Relaxed structures from a DFT study of the etch step (*N)SiF3 + HF(g) + H2O(g) → *NH + H2O(g) + SiF4(g) (HF breaking the last Si-N back bond, with H2O as the proton's relay; once the site has reacted with 2 HF) on β-Si3N4(0001) with 6.0 OH and 6.0 NH per nm²

They can include metastable forms, forms that only their symmetry keeps from distorting, and reference structures, such as a clean host or a free molecule. Many lattices were held, and may come from another functional. Learned potentials proposed many of the starting structures, and made any amorphous part.

A slab (4 F, 40 H, 60 N, 9 O and 45 Si atoms), relaxed in r2SCAN+rVV10 with the first 60 atoms held:
158
Lattice="13.1581 0 0 -6.5791 11.3953 0 0 0 25" pbc="T T F"
H 10.907 0.976 6
H 6.859 1.361 6
H 1.971 1.461 6
H 4.328 4.775 6
H 0.28 5.159 6
H 8.55 5.26 6
H -2.251 8.573 6
H 6.859 8.958 6
H 1.971 9.058 6
H 4.546 1.866 6.36
H -0.657 2.727 6.36
H 9.269 3.005 6.359
H -2.033 5.664 6.36
H 5.922 6.525 6.36
H 2.689 6.803 6.359
H 4.546 9.463 6.36
H -0.657 10.323 6.36
H -3.89 10.602 6.359
N 8.772 0 7.197
Si 10.487 0.212 7.197
Si 7.731 1.379 7.197
Si 1.52 2.207 7.197
N -0.203 2.392 7.197
N 4.609 2.426 7.197
N 8.752 2.779 7.197
N 2.193 3.798 7.197
Si 3.908 4.011 7.197
Si 1.152 5.177 7.197
Si 8.099 6.006 7.197
N -1.97 6.225 7.197
N 6.376 6.191 7.197
N 2.173 6.577 7.197
N -4.386 7.597 7.197
Si -2.672 7.809 7.197
Si 7.731 8.975 7.197
Si 1.52 9.804 7.197
N -0.203 9.989 7.197
N 4.609 10.023 7.197
N -4.406 10.375 7.197
N 4.386 0 8.649
N 10.985 1.02 8.649
N 1.97 1.372 8.649
N 6.783 1.406 8.649
Si 5.059 1.591 8.649
Si -1.152 2.42 8.649
Si 9.251 3.586 8.649
N -2.193 3.799 8.649
N 4.406 4.818 8.649
N 0.203 5.205 8.649
N 8.549 5.171 8.649
Si -1.52 5.389 8.649
Si 5.427 6.218 8.649
Si 2.672 7.384 8.649
N 4.386 7.597 8.649
N -2.173 8.617 8.649
N 1.97 8.969 8.649
N 6.782 9.003 8.649
Si 5.059 9.188 8.649
Si -1.152 10.017 8.649
Si -3.908 11.183 8.649
N 8.768 0.005 10.105
Si 10.487 0.203 10.096
Si 7.738 1.395 10.096
Si 1.497 2.208 10.098
N -0.223 2.403 10.093
N 4.624 2.415 10.094
N 8.763 2.795 10.1
Si 3.917 3.996 10.109
Si 1.163 5.19 10.108
Si 8.085 6.004 10.096
N -1.948 6.207 10.107
N 6.357 6.189 10.099
N 2.19 6.59 10.096
N -4.383 7.59 10.113
Si -2.662 7.791 10.097
Si 7.743 8.981 10.096
Si 1.506 9.814 10.09
N -0.219 9.992 10.096
N 4.62 10.014 10.098
N -4.38 10.37 10.1
N 2.196 3.798 10.178
N 10.968 1.012 11.542
N 1.991 1.325 11.466
N 6.791 1.433 11.544
Si 5.069 1.57 11.546
N 8.53 5.175 11.544
Si 2.674 7.424 11.544
N -2.157 8.586 11.547
N 1.95 8.984 11.534
Si -1.163 2.406 11.561
Si 9.25 3.604 11.563
N 4.403 4.807 11.571
N 0.241 5.214 11.574
Si -1.489 5.378 11.573
Si 5.417 6.223 11.56
N 6.809 9.031 11.552
Si 5.087 9.205 11.569
Si -1.149 9.987 11.565
Si -3.899 11.172 11.567
N -2.19 3.802 11.66
N 4.394 7.613 11.653
N -2.179 11.371 11.675
H 2.103 1.942 12.265
N 4.504 2.431 12.918
N -0.159 2.457 12.934
N 6.433 6.243 12.949
N 2.181 6.561 12.936
Si 10.462 0.236 13.008
Si 7.722 1.361 13.007
N 8.748 2.74 12.971
Si 8.134 6.033 12.999
N -2.003 6.239 12.978
Si -2.674 7.819 13.015
Si 7.73 8.964 13.024
Si 1.549 9.814 13.006
N -0.157 9.991 12.972
N 4.575 10.07 12.957
N -4.422 10.375 13.023
N 8.758 0.003 13.106
H 0.323 1.588 13.131
Si 3.973 4.047 13.065
Si 1.151 5.194 13.051
N -4.369 7.612 13.114
H 4.122 1.811 13.626
H 9.508 2.652 13.649
N 2.294 3.977 13.577
H -2.484 5.618 13.632
H 2.938 6.513 13.617
H 6.128 6.95 13.621
H -0.465 10.705 13.635
H 4.212 9.453 13.683
H -3.626 10.233 13.651
H -0.675 2.712 13.767
H 8.459 4.255 14.238
H 5.526 5.155 14.174
H -0.604 5.81 14.237
O 10.91 1.133 14.296
O 6.747 1.308 14.318
H 6.059 1.989 14.327
O 4.627 4.817 14.346
O 8.646 5.207 14.311
H 1.846 8.074 14.316
O -2.231 8.694 14.318
O 6.784 8.814 14.338
H -1.31 8.997 14.259
O 2.082 9.013 14.324
O 0.178 5.242 14.357
H 6.14 9.493 14.588
H -5.098 11.209 14.726
H 11.22 0.604 15.057
Si 2.127 3.563 15.211
F 3.221 2.449 15.538
O 1.209 0.013 15.646
F 0.791 2.791 15.599
H 1.256 0.973 15.754
F 5.484 10.729 15.902
H 6.451 11.009 15.866
F 2.303 4.707 16.265

A slab (4 F, 40 H, 60 N, 9 O and 45 Si atoms), relaxed in r2SCAN+rVV10 with the first 60 atoms held:
158
Lattice="13.1581 0 0 -6.5791 11.3953 0 0 0 25" pbc="T T F"
H 10.907 0.976 6
H 6.859 1.361 6
H 1.971 1.461 6
H 4.328 4.775 6
H 0.28 5.159 6
H 8.55 5.26 6
H -2.251 8.573 6
H 6.859 8.958 6
H 1.971 9.058 6
H 4.546 1.866 6.36
H -0.657 2.727 6.36
H 9.269 3.005 6.359
H -2.033 5.664 6.36
H 5.922 6.525 6.36
H 2.689 6.803 6.359
H 4.546 9.463 6.36
H -0.657 10.323 6.36
H -3.89 10.602 6.359
N 8.772 0 7.197
Si 10.487 0.212 7.197
Si 7.731 1.379 7.197
Si 1.52 2.207 7.197
N -0.203 2.392 7.197
N 4.609 2.426 7.197
N 8.752 2.779 7.197
N 2.193 3.798 7.197
Si 3.908 4.011 7.197
Si 1.152 5.177 7.197
Si 8.099 6.006 7.197
N -1.97 6.225 7.197
N 6.376 6.191 7.197
N 2.173 6.577 7.197
N -4.386 7.597 7.197
Si -2.672 7.809 7.197
Si 7.731 8.975 7.197
Si 1.52 9.804 7.197
N -0.203 9.989 7.197
N 4.609 10.023 7.197
N -4.406 10.375 7.197
N 4.386 0 8.649
N 10.985 1.02 8.649
N 1.97 1.372 8.649
N 6.783 1.406 8.649
Si 5.059 1.591 8.649
Si -1.152 2.42 8.649
Si 9.251 3.586 8.649
N -2.193 3.799 8.649
N 4.406 4.818 8.649
N 0.203 5.205 8.649
N 8.549 5.171 8.649
Si -1.52 5.389 8.649
Si 5.427 6.218 8.649
Si 2.672 7.384 8.649
N 4.386 7.597 8.649
N -2.173 8.617 8.649
N 1.97 8.969 8.649
N 6.782 9.003 8.649
Si 5.059 9.188 8.649
Si -1.152 10.017 8.649
Si -3.908 11.183 8.649
N 8.763 0.016 10.107
Si 10.485 0.21 10.101
Si 7.731 1.405 10.103
Si 1.491 2.196 10.104
N -0.227 2.42 10.102
N 4.61 2.414 10.092
N 8.759 2.802 10.104
Si 3.91 3.993 10.1
Si 1.163 5.194 10.111
Si 8.085 5.996 10.101
N -1.953 6.207 10.102
N 6.357 6.183 10.1
N 2.19 6.592 10.102
N 8.775 7.577 10.116
Si -2.666 7.795 10.095
Si 7.743 8.967 10.097
Si 1.51 9.822 10.09
N -0.214 9.987 10.092
N 4.616 10.02 10.093
N -4.349 10.328 10.067
N 2.188 3.795 10.203
N 1.964 1.256 11.434
N 10.961 1.022 11.542
Si 2.69 7.452 11.536
N -2.15 8.58 11.547
N 1.95 8.996 11.537
Si -3.866 11.129 11.521
N 6.775 1.47 11.553
Si 5.051 1.575 11.552
Si -1.171 2.402 11.57
Si 9.24 3.603 11.575
N 4.401 4.811 11.559
N 0.228 5.238 11.586
N 8.51 5.171 11.559
Si -1.519 5.382 11.565
Si 5.414 6.24 11.555
N 4.403 7.626 11.631
N 6.816 9.029 11.553
Si 5.096 9.225 11.568
Si -1.135 9.98 11.563
N -2.159 11.369 11.646
N -2.194 3.804 11.662
H 1.751 1.656 12.338
N 4.416 2.429 12.921
N 2.216 6.586 12.933
N 4.548 10.085 12.921
Si 10.456 0.246 13.033
Si 7.71 1.375 13.017
N -0.146 2.442 12.966
N 8.748 2.747 12.991
Si 3.959 4.053 13.031
Si 8.11 6.038 13.016
N -2.046 6.232 12.97
N 6.401 6.26 12.974
Si -2.705 7.825 13.012
Si 7.727 9.002 13.045
Si 1.564 9.828 13.019
N -0.152 9.984 12.975
N -4.334 10.323 12.956
N 8.745 0.026 13.094
Si 1.084 5.354 13.068
N 8.761 7.614 13.128
H 0.054 1.517 13.352
H 1.67 3.136 13.381
H 3.945 1.822 13.594
H 9.524 2.628 13.649
H -2.56 5.611 13.601
H 6.113 7.012 13.606
H -3.557 10.186 13.606
H -0.458 10.707 13.63
H -0.633 2.915 13.727
N 2.202 3.994 13.653
H 2.899 6.646 13.683
H 4.594 9.559 13.788
H 2.122 0.41 14.03
H 5.396 5.29 14.123
H -0.728 5.898 14.143
H 8.459 4.246 14.23
H -1.305 9.003 14.211
O 10.894 1.094 14.33
O 6.714 1.308 14.311
H 6.002 1.961 14.331
O 4.515 4.891 14.301
O 8.624 5.202 14.318
O 0.103 5.413 14.348
O -2.216 8.676 14.313
O 6.766 9.031 14.337
O 2.07 9.053 14.361
H 1.662 8.201 14.543
O 2.071 1.216 14.581
H 6.584 9.964 14.699
H 11.747 0.721 14.761
F 12.996 0.042 15.065
H 1.257 0.969 15.086
Si 2.212 3.915 15.455
F 3.424 3.101 16.005
F 0.884 3.265 15.953
F 2.318 5.381 15.998

A slab (4 F, 40 H, 60 N, 9 O and 45 Si atoms), relaxed in r2SCAN+rVV10 with the first 60 atoms held:
158
Lattice="13.1581 0 0 -6.5791 11.3953 0 0 0 25" pbc="T T F"
H 10.907 0.976 6
H 6.859 1.361 6
H 1.971 1.461 6
H 4.328 4.775 6
H 0.28 5.159 6
H 8.55 5.26 6
H -2.251 8.573 6
H 6.859 8.958 6
H 1.971 9.058 6
H 4.546 1.866 6.36
H -0.657 2.727 6.36
H 9.269 3.005 6.359
H -2.033 5.664 6.36
H 5.922 6.525 6.36
H 2.689 6.803 6.359
H 4.546 9.463 6.36
H -0.657 10.323 6.36
H -3.89 10.602 6.359
N 8.772 0 7.197
Si 10.487 0.212 7.197
Si 7.731 1.379 7.197
Si 1.52 2.207 7.197
N -0.203 2.392 7.197
N 4.609 2.426 7.197
N 8.752 2.779 7.197
N 2.193 3.798 7.197
Si 3.908 4.011 7.197
Si 1.152 5.177 7.197
Si 8.099 6.006 7.197
N -1.97 6.225 7.197
N 6.376 6.191 7.197
N 2.173 6.577 7.197
N -4.386 7.597 7.197
Si -2.672 7.809 7.197
Si 7.731 8.975 7.197
Si 1.52 9.804 7.197
N -0.203 9.989 7.197
N 4.609 10.023 7.197
N -4.406 10.375 7.197
N 4.386 0 8.649
N 10.985 1.02 8.649
N 1.97 1.372 8.649
N 6.783 1.406 8.649
Si 5.059 1.591 8.649
Si -1.152 2.42 8.649
Si 9.251 3.586 8.649
N -2.193 3.799 8.649
N 4.406 4.818 8.649
N 0.203 5.205 8.649
N 8.549 5.171 8.649
Si -1.52 5.389 8.649
Si 5.427 6.218 8.649
Si 2.672 7.384 8.649
N 4.386 7.597 8.649
N -2.173 8.617 8.649
N 1.97 8.969 8.649
N 6.782 9.003 8.649
Si 5.059 9.188 8.649
Si -1.152 10.017 8.649
Si -3.908 11.183 8.649
N 8.763 0.015 10.112
Si 10.487 0.209 10.102
Si 7.73 1.404 10.104
Si 1.497 2.204 10.1
N -0.224 2.418 10.104
N 4.611 2.417 10.088
N 8.764 2.798 10.103
Si 3.91 3.995 10.098
Si 1.161 5.198 10.108
Si 8.085 5.995 10.101
N -1.953 6.206 10.101
N 6.356 6.179 10.1
N 2.184 6.597 10.103
N 8.778 7.575 10.115
Si -2.664 7.796 10.099
Si 7.744 8.964 10.094
Si 1.505 9.822 10.091
N -0.217 9.989 10.095
N 4.616 10.018 10.094
N -4.357 10.332 10.071
N 2.189 3.805 10.192
N 1.994 1.29 11.433
N 10.971 1.015 11.55
Si 5.045 1.573 11.546
Si 2.684 7.454 11.537
N 1.946 8.999 11.541
N 6.808 8.989 11.541
Si -3.882 11.14 11.53
N 6.773 1.472 11.552
Si -1.162 2.398 11.575
Si 9.245 3.599 11.574
N 4.398 4.809 11.56
N 0.226 5.233 11.583
N 8.51 5.165 11.558
Si -1.524 5.384 11.567
Si 5.413 6.238 11.555
N 4.396 7.62 11.633
N -2.151 8.579 11.551
Si 5.097 9.215 11.563
Si -1.148 9.985 11.565
N -2.168 11.374 11.637
N -2.187 3.798 11.669
H 1.634 1.627 12.314
N 4.416 2.419 12.926
N 2.209 6.589 12.935
N 4.551 10.074 12.921
N -4.393 10.322 12.915
Si 10.456 0.233 13.031
Si 7.707 1.375 13.016
N -0.127 2.413 12.977
N 8.754 2.74 12.986
Si 3.962 4.044 13.028
Si 8.108 6.027 13.017
N -2.054 6.237 12.967
N 6.396 6.247 12.977
Si -2.713 7.842 13.025
Si 7.731 8.99 13.029
Si 1.553 9.831 13.021
N -0.158 9.995 12.974
N 8.747 0.027 13.106
Si 1.079 5.358 13.062
N 8.755 7.6 13.13
H -0.004 1.483 13.398
H 1.658 3.143 13.371
H 3.861 1.801 13.527
H 9.526 2.63 13.648
H -2.568 5.616 13.597
H 6.114 7.003 13.606
H -0.476 10.705 13.636
H -0.58 2.948 13.718
N 2.201 3.991 13.657
H 2.895 6.646 13.683
H 4.547 9.526 13.774
H -3.948 10.644 13.77
H 5.39 5.285 14.124
H -0.745 5.889 14.118
H 5.944 1.935 14.232
H 8.447 4.231 14.228
H -1.301 8.986 14.232
O 10.892 1.069 14.347
O 6.7 1.332 14.303
O 4.509 4.881 14.303
O 8.615 5.186 14.32
O 0.086 5.397 14.333
O -2.202 8.641 14.344
O 6.775 9.023 14.337
O 2.063 9.054 14.362
H 1.655 8.201 14.541
H 6.617 9.967 14.626
H 11.786 0.792 14.701
F 0.067 0.187 14.809
H 1.458 0.757 14.833
O 2.381 1.173 14.767
Si 2.198 3.97 15.456
H 2.753 1.093 15.652
F 2.285 5.455 15.949
F 0.879 3.308 15.969
F 3.407 3.209 16.106

A slab (4 F, 40 H, 60 N, 9 O and 45 Si atoms), relaxed in r2SCAN+rVV10 with the first 60 atoms held:
158
Lattice="13.1581 0 0 -6.5791 11.3953 0 0 0 25" pbc="T T F"
H 10.907 0.976 6
H 6.859 1.361 6
H 1.971 1.461 6
H 4.328 4.775 6
H 0.28 5.159 6
H 8.55 5.26 6
H -2.251 8.573 6
H 6.859 8.958 6
H 1.971 9.058 6
H 4.546 1.866 6.36
H -0.657 2.727 6.36
H 9.269 3.005 6.359
H -2.033 5.664 6.36
H 5.922 6.525 6.36
H 2.689 6.803 6.359
H 4.546 9.463 6.36
H -0.657 10.323 6.36
H -3.89 10.602 6.359
N 8.772 0 7.197
Si 10.487 0.212 7.197
Si 7.731 1.379 7.197
Si 1.52 2.207 7.197
N -0.203 2.392 7.197
N 4.609 2.426 7.197
N 8.752 2.779 7.197
N 2.193 3.798 7.197
Si 3.908 4.011 7.197
Si 1.152 5.177 7.197
Si 8.099 6.006 7.197
N -1.97 6.225 7.197
N 6.376 6.191 7.197
N 2.173 6.577 7.197
N -4.386 7.597 7.197
Si -2.672 7.809 7.197
Si 7.731 8.975 7.197
Si 1.52 9.804 7.197
N -0.203 9.989 7.197
N 4.609 10.023 7.197
N -4.406 10.375 7.197
N 4.386 0 8.649
N 10.985 1.02 8.649
N 1.97 1.372 8.649
N 6.783 1.406 8.649
Si 5.059 1.591 8.649
Si -1.152 2.42 8.649
Si 9.251 3.586 8.649
N -2.193 3.799 8.649
N 4.406 4.818 8.649
N 0.203 5.205 8.649
N 8.549 5.171 8.649
Si -1.52 5.389 8.649
Si 5.427 6.218 8.649
Si 2.672 7.384 8.649
N 4.386 7.597 8.649
N -2.173 8.617 8.649
N 1.97 8.969 8.649
N 6.782 9.003 8.649
Si 5.059 9.188 8.649
Si -1.152 10.017 8.649
Si -3.908 11.183 8.649
N 8.767 0.009 10.11
Si 10.487 0.2 10.096
Si 7.733 1.399 10.101
Si 1.495 2.207 10.099
N -0.227 2.414 10.099
N 4.618 2.419 10.09
N 8.762 2.796 10.101
Si 3.913 3.996 10.101
Si 1.16 5.201 10.115
Si 8.084 6.001 10.098
N -1.95 6.211 10.098
N 6.357 6.19 10.098
N 2.189 6.598 10.107
N 8.777 7.581 10.12
Si -2.663 7.797 10.1
Si 7.745 8.969 10.093
Si 1.505 9.815 10.093
N -0.217 9.985 10.097
N 4.617 10.012 10.099
N -4.358 10.334 10.073
N 2.188 3.803 10.187
N 1.985 1.285 11.428
N 10.987 0.996 11.548
N 6.784 1.448 11.549
Si 5.057 1.573 11.547
N 1.946 8.994 11.549
N 6.811 9.013 11.546
Si -3.885 11.139 11.535
Si -1.182 2.407 11.555
Si 9.24 3.611 11.563
N -2.195 3.805 11.645
N 4.405 4.811 11.555
N 0.235 5.25 11.589
N 8.516 5.177 11.551
Si -1.507 5.385 11.561
Si 5.418 6.229 11.559
Si 2.679 7.439 11.556
N -2.155 8.584 11.556
Si 5.099 9.206 11.565
Si -1.152 9.992 11.566
N -2.173 11.375 11.63
N 4.396 7.62 11.655
H 1.796 1.625 12.357
N 4.477 2.428 12.927
H 1.789 3.192 12.883
N -4.431 10.368 12.949
Si 10.456 0.233 13.017
Si 7.716 1.378 13.014
N -0.208 2.451 12.957
N 8.751 2.748 12.968
Si 3.965 4.045 13.032
Si 8.119 6.034 13.014
N -2.06 6.227 12.952
N 6.416 6.241 12.963
N 2.21 6.596 12.976
Si -2.694 7.827 13.026
Si 7.746 8.992 13.025
Si 1.534 9.834 13.018
N -0.17 10.005 12.982
N 4.586 10.068 12.971
N 8.759 0.019 13.103
Si 1.103 5.32 13.092
N -4.387 7.614 13.151
H 0.209 1.61 13.334
N 2.2 3.925 13.465
H 4.029 1.784 13.581
H 9.513 2.658 13.643
H -2.552 5.604 13.597
H 6.122 6.973 13.615
H 4.146 9.443 13.649
H -0.53 3.043 13.715
H 2.966 6.522 13.657
H -0.509 10.705 13.651
H -3.901 10.656 13.779
H -0.726 5.872 14.112
H 8.434 4.25 14.25
H 5.396 5.216 14.183
H -1.229 8.935 14.175
O 6.773 1.318 14.336
H 5.992 1.887 14.339
O 4.489 4.878 14.316
O 8.631 5.199 14.318
O 0.075 5.348 14.331
O -2.131 8.6 14.347
O 6.764 8.916 14.33
O 2.088 9.054 14.341
H 6.066 9.587 14.304
O 10.802 1.078 14.373
F 2.009 1.687 14.395
H 1.848 8.119 14.38
H 11.708 1.272 14.625
O -2.52 11.285 15.016
Si 2.045 3.164 15.236
H -2.451 10.398 15.394
H 3.772 0.486 15.72
F 0.579 2.869 15.812
F 2.178 4.65 15.852
F 3.337 2.606 16.026

A slab (4 F, 40 H, 60 N, 9 O and 45 Si atoms), relaxed in r2SCAN+rVV10 with the first 60 atoms held:
158
Lattice="13.1581 0 0 -6.5791 11.3953 0 0 0 25" pbc="T T F"
H 10.907 0.976 6
H 6.859 1.361 6
H 1.971 1.461 6
H 4.328 4.775 6
H 0.28 5.159 6
H 8.55 5.26 6
H -2.251 8.573 6
H 6.859 8.958 6
H 1.971 9.058 6
H 4.546 1.866 6.36
H -0.657 2.727 6.36
H 9.269 3.005 6.359
H -2.033 5.664 6.36
H 5.922 6.525 6.36
H 2.689 6.803 6.359
H 4.546 9.463 6.36
H -0.657 10.323 6.36
H -3.89 10.602 6.359
N 8.772 0 7.197
Si 10.487 0.212 7.197
Si 7.731 1.379 7.197
Si 1.52 2.207 7.197
N -0.203 2.392 7.197
N 4.609 2.426 7.197
N 8.752 2.779 7.197
N 2.193 3.798 7.197
Si 3.908 4.011 7.197
Si 1.152 5.177 7.197
Si 8.099 6.006 7.197
N -1.97 6.225 7.197
N 6.376 6.191 7.197
N 2.173 6.577 7.197
N -4.386 7.597 7.197
Si -2.672 7.809 7.197
Si 7.731 8.975 7.197
Si 1.52 9.804 7.197
N -0.203 9.989 7.197
N 4.609 10.023 7.197
N -4.406 10.375 7.197
N 4.386 0 8.649
N 10.985 1.02 8.649
N 1.97 1.372 8.649
N 6.783 1.406 8.649
Si 5.059 1.591 8.649
Si -1.152 2.42 8.649
Si 9.251 3.586 8.649
N -2.193 3.799 8.649
N 4.406 4.818 8.649
N 0.203 5.205 8.649
N 8.549 5.171 8.649
Si -1.52 5.389 8.649
Si 5.427 6.218 8.649
Si 2.672 7.384 8.649
N 4.386 7.597 8.649
N -2.173 8.617 8.649
N 1.97 8.969 8.649
N 6.782 9.003 8.649
Si 5.059 9.188 8.649
Si -1.152 10.017 8.649
Si -3.908 11.183 8.649
N 8.771 0.003 10.112
Si 10.492 0.197 10.097
Si 7.74 1.395 10.099
Si 1.504 2.221 10.088
N -0.222 2.401 10.104
N 4.63 2.417 10.098
N 8.765 2.797 10.102
N 2.199 3.806 10.145
Si 3.922 3.998 10.108
Si 1.162 5.192 10.106
Si 8.085 6.005 10.097
N -1.954 6.208 10.102
N 6.359 6.189 10.097
N 2.186 6.593 10.101
N -4.382 7.59 10.119
Si -2.663 7.794 10.099
Si 7.739 8.976 10.096
Si 1.506 9.811 10.094
N -0.218 9.99 10.097
N 4.615 10.006 10.098
N -4.393 10.371 10.095
N 10.988 0.993 11.545
N 2.028 1.358 11.454
N 1.942 8.979 11.545
N 6.801 8.995 11.544
Si -3.898 11.179 11.55
N 6.8 1.433 11.553
Si 5.079 1.572 11.553
Si -1.173 2.403 11.568
Si 9.248 3.609 11.566
N 4.428 4.79 11.57
N 0.23 5.224 11.569
N 8.528 5.181 11.551
Si -1.496 5.388 11.567
Si 5.421 6.212 11.561
Si 2.67 7.418 11.554
N -2.16 8.591 11.551
Si 5.086 9.188 11.562
Si -1.157 9.997 11.56
N -2.178 11.38 11.646
N -2.187 3.804 11.665
N 4.389 7.6 11.654
H 2.383 2.011 12.145
N -4.473 10.387 12.947
Si 10.46 0.223 13.02
Si 7.733 1.368 13.017
N -0.289 2.331 13.04
N 4.519 2.407 12.954
N 8.76 2.743 12.973
Si 1.157 5.2 13.045
Si 8.13 6.038 13.012
N -2.024 6.245 12.97
N 6.428 6.247 12.961
N 2.189 6.561 12.967
Si -2.687 7.836 13.022
Si 7.731 8.987 13.02
Si 1.538 9.818 13.014
N -0.168 10.006 12.975
N 4.569 10.046 12.962
N 8.762 0.001 13.125
H 0.536 1.745 13.051
Si 3.962 4.025 13.06
N -4.379 7.623 13.154
N 2.267 3.93 13.325
H 9.537 2.623 13.629
H -0.215 3.154 13.627
H -2.515 5.624 13.616
H 2.964 6.468 13.625
H 6.126 6.972 13.614
H 4.137 9.422 13.645
H -0.484 10.731 13.625
H 4.173 1.75 13.655
H 1.925 3.097 13.779
H -4.051 10.723 13.811
H 11.736 1.557 14.132
H -1.203 8.941 14.135
H 8.475 4.243 14.219
H 5.449 5.198 14.159
H -0.639 5.73 14.173
O 10.884 1.092 14.327
O 6.774 1.329 14.337
H 6.039 1.958 14.299
O 4.555 4.845 14.338
O 0.136 5.152 14.318
O 8.646 5.198 14.314
H 1.873 8.046 14.254
O -2.126 8.663 14.326
O 6.76 8.919 14.334
O 2.059 8.997 14.325
H 6.063 9.593 14.307
H -2.467 10.386 14.996
O -2.625 11.35 15.027
H 4.161 0.231 15.925
F 1.054 2.753 15.932
F 3.564 2.66 16.188
F 2.341 4.894 16.573
Si 2.263 3.35 16.73
F 2.102 2.985 18.239

A slab (4 F, 40 H, 60 N, 9 O and 45 Si atoms), relaxed in r2SCAN+rVV10 with the first 60 atoms held:
158
Lattice="13.1581 0 0 -6.5791 11.3953 0 0 0 25" pbc="T T F"
H 10.907 0.976 6
H 6.859 1.361 6
H 1.971 1.461 6
H 4.328 4.775 6
H 0.28 5.159 6
H 8.55 5.26 6
H -2.251 8.573 6
H 6.859 8.958 6
H 1.971 9.058 6
H 4.546 1.866 6.36
H -0.657 2.727 6.36
H 9.269 3.005 6.359
H -2.033 5.664 6.36
H 5.922 6.525 6.36
H 2.689 6.803 6.359
H 4.546 9.463 6.36
H -0.657 10.323 6.36
H -3.89 10.602 6.359
N 8.772 0 7.197
Si 10.487 0.212 7.197
Si 7.731 1.379 7.197
Si 1.52 2.207 7.197
N -0.203 2.392 7.197
N 4.609 2.426 7.197
N 8.752 2.779 7.197
N 2.193 3.798 7.197
Si 3.908 4.011 7.197
Si 1.152 5.177 7.197
Si 8.099 6.006 7.197
N -1.97 6.225 7.197
N 6.376 6.191 7.197
N 2.173 6.577 7.197
N -4.386 7.597 7.197
Si -2.672 7.809 7.197
Si 7.731 8.975 7.197
Si 1.52 9.804 7.197
N -0.203 9.989 7.197
N 4.609 10.023 7.197
N -4.406 10.375 7.197
N 4.386 0 8.649
N 10.985 1.02 8.649
N 1.97 1.372 8.649
N 6.783 1.406 8.649
Si 5.059 1.591 8.649
Si -1.152 2.42 8.649
Si 9.251 3.586 8.649
N -2.193 3.799 8.649
N 4.406 4.818 8.649
N 0.203 5.205 8.649
N 8.549 5.171 8.649
Si -1.52 5.389 8.649
Si 5.427 6.218 8.649
Si 2.672 7.384 8.649
N 4.386 7.597 8.649
N -2.173 8.617 8.649
N 1.97 8.969 8.649
N 6.782 9.003 8.649
Si 5.059 9.188 8.649
Si -1.152 10.017 8.649
Si -3.908 11.183 8.649
N 8.767 0.008 10.112
Si 10.486 0.203 10.094
Si 7.737 1.396 10.096
Si 1.5 2.211 10.096
N -0.224 2.4 10.092
N 4.63 2.419 10.092
N 8.761 2.796 10.099
Si 3.917 3.997 10.109
Si 1.161 5.187 10.109
Si 8.083 6.004 10.095
N -1.943 6.206 10.108
N 6.354 6.187 10.102
N 2.182 6.594 10.1
N -4.381 7.586 10.113
Si -2.659 7.79 10.099
Si 7.747 8.978 10.095
Si 1.507 9.815 10.095
N -0.217 9.99 10.096
N 4.621 10.017 10.096
N -4.379 10.367 10.095
N 2.199 3.8 10.169
N 10.965 1.014 11.542
N 2.002 1.331 11.454
N 6.792 1.435 11.546
Si 5.066 1.572 11.544
N 8.524 5.174 11.545
N -2.157 8.586 11.548
N 1.964 9.004 11.548
Si -1.161 2.408 11.558
Si 9.249 3.607 11.558
N 4.4 4.806 11.579
N 0.238 5.165 11.573
Si -1.485 5.374 11.573
Si 5.406 6.228 11.559
Si 2.659 7.425 11.555
N 6.811 9.01 11.55
Si 5.092 9.199 11.557
Si -1.154 9.989 11.562
Si -3.9 11.174 11.56
N -2.193 3.8 11.661
N 4.387 7.617 11.651
N -2.179 11.375 11.665
H 2.032 1.923 12.278
N -0.173 2.414 12.939
N 4.505 2.431 12.921
N 2.13 6.561 12.907
N 4.593 10.079 12.941
Si 10.466 0.231 12.996
Si 7.719 1.366 13.008
N 8.748 2.743 12.969
Si 8.135 6.034 13.001
N -2.004 6.242 12.97
N 6.424 6.241 12.958
Si -2.677 7.824 13.019
Si 7.742 8.979 13.022
Si 1.537 9.813 13.02
N -0.16 10.003 12.964
N -4.438 10.376 12.982
N 8.764 0.009 13.146
Si 3.954 4.044 13.069
Si 1.147 5.194 13.059
N -4.374 7.611 13.126
H 0.246 1.524 13.182
H 4.083 1.804 13.599
H 9.532 2.644 13.614
N 2.286 3.959 13.591
H -2.467 5.619 13.634
H 6.139 6.984 13.602
H -0.486 10.697 13.637
H 4.374 9.474 13.728
H -3.768 10.419 13.747
H -0.652 2.751 13.764
H 2.486 6.93 13.787
H 5.579 5.152 14.03
H 8.455 4.236 14.196
O 10.945 1.11 14.309
O 6.745 1.331 14.322
H 6.022 1.977 14.278
O 4.709 4.783 14.337
O 8.628 5.189 14.309
H -0.577 5.832 14.268
O -2.211 8.668 14.333
O 6.795 8.837 14.349
H -1.282 8.946 14.273
O 1.945 8.944 14.336
O 0.179 5.229 14.372
H 6.192 9.557 14.561
H 2.598 9.296 14.958
H 10.562 0.812 15.142
Si 2.052 3.382 15.167
H 4.149 6.059 15.296
F 3.148 2.26 15.44
F 0.694 2.68 15.53
O 3.759 6.826 15.784
H 4.111 8.209 15.82
F 4.219 9.202 15.763
F 2.295 4.462 16.301
H 3.109 6.458 16.391
